Relaxed structures from a DFT study of the gas-phase oxidative addition Ru(C6H6) + SiH2Cl2 → Ru(SiH2Cl)(C6H6)Cl

They can include metastable forms and fragments. Learned potentials proposed many of the starting structures.

A free molecule (6 C, 2 Cl, 8 H, 1 Ru and 1 Si atoms, singlet), relaxed in ωB97X-D3(BJ):
18
pbc="F F F"
Ru -0.103 0.553 0.468
C -0.413 -1.417 1.643
H -0.475 -1.588 2.72
C 0.875 -1.277 1.015
H 1.779 -1.343 1.624
C 1.001 -1.111 -0.389
H 1.983 -1.04 -0.856
C -0.167 -0.842 -1.144
H -0.085 -0.576 -2.199
C -1.428 -0.774 -0.477
H -2.31 -0.455 -1.035
C -1.561 -1.173 0.899
H -2.54 -1.142 1.381
Cl -1.122 2.353 1.418
Si 0.853 2.22 -0.888
H -0.128 3.046 -1.634
H 1.759 3.127 -0.134
Cl 2.083 1.439 -2.412

The reactants' complex (6 C, 2 Cl, 8 H, 1 Ru and 1 Si atoms, triplet), relaxed in ωB97X-D3(BJ):
18
pbc="F F F"
Ru 0.147 0.746 2.542
C 1.63 -0.015 1.061
H 2.721 -0.029 1.101
C 0.952 1.107 0.497
H 1.524 1.952 0.108
C -0.475 1.122 0.439
H -0.997 1.978 0.004
C -1.222 0.015 0.943
H -2.312 0.023 0.887
C -0.543 -1.104 1.51
H -1.115 -1.953 1.892
C 0.883 -1.119 1.57
H 1.402 -1.978 2
Cl -2.418 0.188 -2.548
Si -0.44 -0.066 -2.987
H 0.302 1.131 -2.558
H -0.33 -0.299 -4.44
Cl 0.29 -1.699 -2.02

The reactants' complex (6 C, 2 Cl, 8 H, 1 Ru and 1 Si atoms, triplet), relaxed in ωB97X-V:
18
pbc="F F F"
Ru 0.162 0.711 2.544
C 1.629 0 1.06
H 2.722 -0.017 1.091
C 0.947 1.139 0.531
H 1.519 1.995 0.16
C -0.482 1.16 0.487
H -1.006 2.03 0.081
C -1.228 0.041 0.971
H -2.32 0.054 0.93
C -0.545 -1.096 1.501
H -1.117 -1.953 1.869
C 0.882 -1.116 1.547
H 1.404 -1.988 1.951
Cl -2.414 0.16 -2.593
Si -0.434 -0.109 -3.021
H 0.316 1.078 -2.572
H -0.315 -0.33 -4.477
Cl 0.28 -1.757 -2.061
